Relaxed surfaces of SnZrC2Ta2 (R-3m)

Miller indices refer to the conventional cell with roughly a = 3.2 Å, c = 122.5 Å. A slab's termination, or an adsorbate's site, needn't be the most stable one. Unless it was free, the lattice is the bulk crystal's, which may come from another functional.

A (0001) slab (8 C, 4 Sn, 8 Ta and 4 Zr atoms), relaxed in r2SCAN with the first 19 atoms held:
24
Lattice="3.2204 0 0 -1.6102 2.789 0 0 0 52.8606" pbc="T T F"
Zr 0 1.859 13.014
C 1.61 0.93 14.291
Ta 0 0 15.559
C 0 1.859 16.868
Ta 1.61 0.93 18.016
Ta 0 0 20.439
C 0 1.859 21.58
Ta 1.61 0.93 22.894
C 0 0 24.162
Zr 0 1.859 25.42
Sn 1.61 0.93 27.941
Zr 0 0 30.463
C 0 1.859 31.721
Ta 1.61 0.93 32.989
C 0 0 34.303
Ta 0 1.859 35.444
Ta 1.61 0.93 37.866
C 0 0 39.015
Ta 0 1.859 40.324
Sn 0 0 7.628
Sn 0 0 10.551
C 1.61 0.93 41.593
Zr 0 0 42.854
Sn 0 1.859 45.49

A (1 0 -1 10) slab (32 C, 16 Sn, 32 Ta and 16 Zr atoms), relaxed in r2SCAN with the first 48 atoms held:
96
Lattice="3.2204 0 0 0 41.9264 0 0 0 29.2301" pbc="T T F"
Ta 0 4.922 12.136
C 0 30.304 12.085
Ta 0 12.486 12.323
C 0 37.829 12.28
Sn 1.61 23.91 12.585
Ta 1.61 31.63 12.736
C 1.61 6.409 12.751
C 1.61 13.929 12.948
Zr 0 26.546 12.939
Zr 1.61 39.261 12.908
Ta 0 34.199 13.106
Sn 0 0 13.255
Sn 1.61 20.963 13.255
Ta 0 7.728 13.405
Zr 1.61 2.665 13.603
Zr 0 15.38 13.571
C 1.61 27.998 13.562
Ta 1.61 10.296 13.774
C 1.61 35.517 13.759
Sn 1.61 18.016 13.925
C 0 4.098 14.23
Ta 0 29.44 14.188
C 0 11.623 14.426
Ta 0 37.005 14.374
C 1.61 30.922 14.804
Ta 1.61 5.54 14.856
Ta 1.61 13.105 15.042
C 1.61 38.447 15
Sn 0 24.528 15.305
C 0 7.028 15.471
Ta 0 32.248 15.456
Zr 0 39.88 15.627
C 0 14.547 15.668
Zr 1.61 27.164 15.659
Ta 1.61 34.817 15.825
Sn 1.61 0.618 15.975
Sn 0 21.582 15.975
Ta 1.61 8.346 16.124
Zr 0 3.283 16.322
Zr 1.61 15.999 16.291
C 0 28.616 16.282
Ta 0 10.915 16.494
C 0 36.135 16.479
Sn 0 18.635 16.645
C 1.61 4.716 16.95
Ta 1.61 30.058 16.907
C 1.61 12.241 17.145
Ta 1.61 37.623 17.094
Zr 0 25.667 7.447
C 1.61 27.005 8.07
Zr 1.61 1.65 8.276
C 0 3.064 8.739
Ta 0 28.285 8.945
Sn 0 23.331 9.247
C 1.61 29.81 9.383
Ta 1.61 4.367 9.586
C 0 5.904 10.025
Ta 0 31.032 10.113
Zr 1.61 25.904 10.197
Sn 1.61 41.225 10.267
Sn 0 20.519 10.602
Ta 1.61 33.624 10.611
Ta 1.61 7.126 10.767
C 0 27.4 10.847
Zr 0 2.023 10.871
C 0 34.989 10.991
Sn 0 17.56 11.219
Ta 0 9.708 11.264
C 1.61 3.516 11.516
Ta 1.61 28.812 11.527
C 1.61 11.099 11.595
Ta 1.61 36.364 11.82
Ta 0 6.181 17.41
C 0 31.446 17.635
Ta 0 13.733 17.703
C 0 39.029 17.714
Sn 1.61 24.984 18.011
Ta 1.61 32.837 17.966
C 1.61 7.555 18.239
C 1.61 15.145 18.383
Zr 1.61 40.522 18.359
Ta 0 35.418 18.463
Ta 0 8.921 18.619
Sn 1.61 22.026 18.628
Sn 0 1.32 18.963
Zr 0 16.641 19.033
Ta 1.61 11.513 19.118
C 1.61 36.64 19.205
Ta 0 38.178 19.644
C 0 12.735 19.847
Sn 1.61 19.214 19.983
Ta 1.61 14.26 20.285
C 1.61 39.481 20.491
Zr 0 40.895 20.954
C 0 15.54 21.16
Zr 1.61 16.878 21.784

A (10-14) slab (32 C, 16 Sn, 32 Ta and 16 Zr atoms), relaxed in r2SCAN:
96
Lattice="3.2204 0 0 0 41.0514 0 0 0 28.0349" pbc="T T F"
Zr 0 26.073 7.637
Zr 0 2.483 7.932
C 1.61 27.259 8.482
C 1.61 3.77 8.636
Sn 0 23.574 9.09
Ta 0 33.258 9.151
Ta 0 9.782 9.312
Ta 0 28.401 9.54
Sn 0 40.976 9.479
C 1.61 34.518 9.55
Ta 0 4.925 9.691
C 1.61 11.044 9.714
Sn 0 17.682 9.86
Sn 0 20.69 9.913
C 1.61 29.804 10.135
C 1.61 6.332 10.29
Zr 1.61 25.936 10.468
Ta 0 35.803 10.458
Zr 1.61 2.494 10.625
Ta 0 12.328 10.623
Ta 0 31.022 10.907
C 1.61 37.257 10.937
Ta 0 7.544 11.07
C 1.61 13.784 11.109
C 0 27.3 11.338
C 0 3.842 11.508
Ta 1.61 33.55 11.649
Zr 0 38.62 11.567
Ta 1.61 10.071 11.811
Zr 0 15.141 11.776
Ta 1.61 28.64 12.179
Ta 1.61 5.168 12.342
C 0 34.887 12.341
Sn 1.61 0.186 12.421
Sn 1.61 23.71 12.431
C 0 11.405 12.505
Sn 1.61 17.763 12.58
Sn 1.61 20.802 12.566
C 0 30.082 12.845
C 0 6.607 13.008
Ta 1.61 36.3 13.07
Ta 1.61 12.809 13.23
Zr 0 26.217 13.341
Zr 0 2.737 13.492
Ta 1.61 31.381 13.603
C 0 37.724 13.709
Ta 1.61 7.899 13.77
C 0 14.226 13.877
C 1.61 27.584 14.158
C 1.61 4.085 14.326
Ta 0 33.91 14.265
Ta 0 10.428 14.432
Zr 1.61 39.073 14.543
Zr 1.61 15.593 14.694
Ta 0 29 14.804
Ta 0 5.51 14.965
C 1.61 35.203 15.027
C 1.61 11.727 15.19
Sn 0 21.008 15.469
Sn 0 24.046 15.455
C 1.61 30.405 15.53
Sn 0 0.572 15.614
Sn 0 18.099 15.604
C 1.61 6.923 15.694
Ta 0 36.642 15.693
Ta 0 13.169 15.856
Ta 0 31.738 16.224
Zr 1.61 26.668 16.259
Ta 0 8.259 16.386
Zr 1.61 3.189 16.468
C 1.61 37.967 16.527
C 1.61 14.509 16.697
C 0 28.026 16.926
Ta 1.61 34.265 16.965
C 0 4.553 17.098
Ta 1.61 10.787 17.128
Ta 1.61 29.482 17.412
Zr 0 39.315 17.41
Ta 1.61 6.006 17.577
Zr 0 15.873 17.567
C 0 35.478 17.745
C 0 12.005 17.9
Sn 1.61 21.119 18.122
Sn 1.61 24.128 18.174
C 0 30.766 18.321
Ta 1.61 36.885 18.344
C 0 7.291 18.484
Ta 1.61 13.408 18.495
Sn 1.61 0.833 18.556
Ta 1.61 32.027 18.723
Ta 1.61 8.551 18.884
Sn 1.61 18.236 18.945
C 0 38.04 19.399
C 0 14.55 19.553
Zr 1.61 39.326 20.102
Zr 1.61 15.736 20.398

A (10-17) slab (32 C, 16 Sn, 32 Ta and 16 Zr atoms), relaxed in r2SCAN with the first 51 atoms held:
96
Lattice="3.2204 0 0 -1.6102 41.3974 0 0 0 29.5757" pbc="T T F"
Ta 0 32.381 11.83
C 1.61 26.163 11.878
Zr 1.61 37.446 11.965
C 0 5.113 12.405
Ta 1.61 11.205 12.377
Sn 0 40.082 12.487
Ta 0 27.561 12.597
C 1.61 33.653 12.569
Zr 0 1.321 13.009
Ta 1.61 6.386 13.144
C 0 12.604 13.095
C 1.61 29 13.31
Ta 0 35.097 13.28
Sn 0 22.587 13.389
C 1.61 2.71 13.729
Ta 0 8.925 13.681
Zr 1.61 14.011 13.813
Sn 0 19.603 13.864
Zr 1.61 25.194 13.915
Ta 0 30.28 14.047
C 1.61 36.496 13.999
Sn 0 16.618 14.339
Ta 0 4.108 14.448
C 1.61 10.205 14.419
C 0 26.602 14.633
Ta 1.61 32.819 14.584
Zr 0 37.884 14.72
Ta 0 11.644 15.131
C 1.61 5.552 15.159
Sn 1.61 40.521 15.241
C 0 34.092 15.323
Ta 1.61 28 15.352
Zr 1.61 1.76 15.763
C 1.61 13.042 15.85
Ta 0 6.824 15.898
Ta 1.61 35.536 16.035
Sn 1.61 23.026 16.143
C 0 29.438 16.064
Ta 1.61 9.363 16.435
C 0 3.148 16.483
Zr 0 14.449 16.567
Sn 1.61 20.041 16.618
Zr 0 25.633 16.67
Ta 1.61 30.719 16.801
C 0 36.934 16.753
Sn 1.61 17.057 17.093
Ta 1.61 4.546 17.202
C 0 10.644 17.173
Ta 0 33.258 17.339
C 1.61 27.04 17.387
Zr 1.61 38.322 17.474
Zr 0 0.665 7.637
C 1.61 2.041 8.198
Zr 1.61 24.602 8.371
Ta 0 3.28 9.135
C 0 25.895 9.065
Ta 1.61 32.069 9.413
Sn 1.61 39.577 9.458
C 1.61 4.781 9.668
C 0 33.355 9.774
Ta 1.61 27.128 10.015
Sn 1.61 22.189 10.057
Zr 1.61 0.858 10.251
Ta 0 5.953 10.476
C 0 28.587 10.547
Ta 1.61 34.651 10.699
C 0 2.309 10.998
Ta 1.61 8.498 11.139
Zr 0 24.704 11.142
Sn 1.61 19.309 11.193
C 0 36.088 11.238
Ta 1.61 29.838 11.286
C 0 9.867 11.559
Sn 1.61 16.323 11.607
Ta 1.61 3.663 11.751
Ta 1.61 12.099 17.828
Ta 0 28.46 17.934
C 0 5.884 18.021
C 1.61 34.497 18.094
Sn 0 41.015 18.258
Ta 1.61 7.251 18.435
C 0 13.465 18.597
Ta 0 35.961 18.628
Sn 0 23.311 18.871
C 1.61 29.755 18.862
Ta 0 9.8 19.098
Ta 0 31.04 19.225
Zr 1.61 14.914 19.344
Sn 0 20.314 19.299
C 1.61 37.21 19.562
C 1.61 10.969 19.905
Zr 0 38.581 20.114
Ta 0 12.461 20.442
Sn 0 17.419 20.459
C 1.61 13.681 21.398
Zr 0 14.974 22.106

A (10-11) slab (32 C, 16 Sn, 32 Ta and 16 Zr atoms), relaxed in r2SCAN with the first 59 atoms held:
96
Lattice="3.2204 0 0 -1.6102 40.8932 0 0 0 30.1215" pbc="T T F"
Zr 0 2.606 11.75
C 1.61 37.199 11.894
Ta 1.61 33.477 11.978
Ta 1.61 28.599 12.089
Sn 1.61 23.563 12.204
Sn 1.61 17.52 12.341
Sn 1.61 20.542 12.272
Ta 1.61 12.485 12.456
Ta 1.61 7.606 12.567
C 1.61 3.884 12.651
Zr 0 38.478 12.795
C 0 34.639 12.882
C 0 29.928 12.989
Zr 0 26.075 13.077
Ta 0 10.049 13.441
C 0 13.773 13.356
Ta 0 5.173 13.552
Sn 0 0.127 13.667
Ta 1.61 35.974 13.781
Ta 1.61 31.098 13.892
C 1.61 27.373 13.977
C 1.61 11.219 14.344
Zr 1.61 15.071 14.257
Zr 1.61 2.669 14.539
C 1.61 6.508 14.451
C 0 37.263 14.682
Ta 0 33.541 14.767
Ta 0 28.662 14.878
Sn 0 23.626 14.992
Sn 0 17.584 15.129
Sn 0 20.605 15.061
Ta 0 12.548 15.244
C 0 3.948 15.44
Ta 0 7.669 15.355
Zr 1.61 38.541 15.583
C 1.61 34.702 15.67
C 1.61 29.991 15.777
Zr 1.61 26.139 15.865
C 1.61 13.837 16.145
Ta 1.61 10.113 16.229
Ta 1.61 5.236 16.34
Sn 1.61 0.19 16.455
Ta 0 36.037 16.57
Ta 0 31.161 16.68
C 0 27.437 16.765
Zr 0 15.135 17.045
C 0 11.282 17.133
C 0 6.571 17.24
Zr 0 2.732 17.327
C 1.61 37.326 17.47
Ta 1.61 33.604 17.555
Ta 1.61 28.726 17.666
Sn 1.61 20.669 17.849
Sn 1.61 23.69 17.78
Sn 1.61 17.647 17.918
Ta 1.61 12.612 18.032
Ta 1.61 7.733 18.143
C 1.61 4.011 18.228
Zr 0 38.605 18.371
Zr 0 26.252 7.544
C 1.61 27.468 8.349
Sn 0 23.544 8.987
Zr 1.61 2.703 9.099
Ta 0 28.543 9.471
Ta 0 33.482 9.536
C 0 3.988 9.831
C 1.61 34.708 10.065
Zr 1.61 25.997 10.239
C 1.61 29.909 10.194
Sn 1.61 0.041 10.604
Ta 1.61 5.101 10.924
Ta 1.61 10.037 10.979
Ta 0 31.038 11.099
C 0 27.319 11.191
Ta 0 35.869 11.161
C 0 11.29 11.467
C 0 6.48 11.649
C 0 34.731 18.473
C 0 29.921 18.656
C 0 13.9 18.93
Ta 0 5.343 18.961
Ta 0 10.185 19.036
Ta 1.61 31.175 19.142
Ta 1.61 36.11 19.197
Sn 0 0.276 19.518
C 1.61 11.326 19.934
Zr 1.61 15.257 19.854
C 1.61 6.505 20.056
C 0 37.223 20.29
Ta 0 7.73 20.586
Sn 0 20.592 20.609
Ta 0 12.708 20.652
Sn 0 17.664 21.046
Zr 1.61 38.507 21.022
C 1.61 13.817 21.749
Zr 0 15.047 22.554
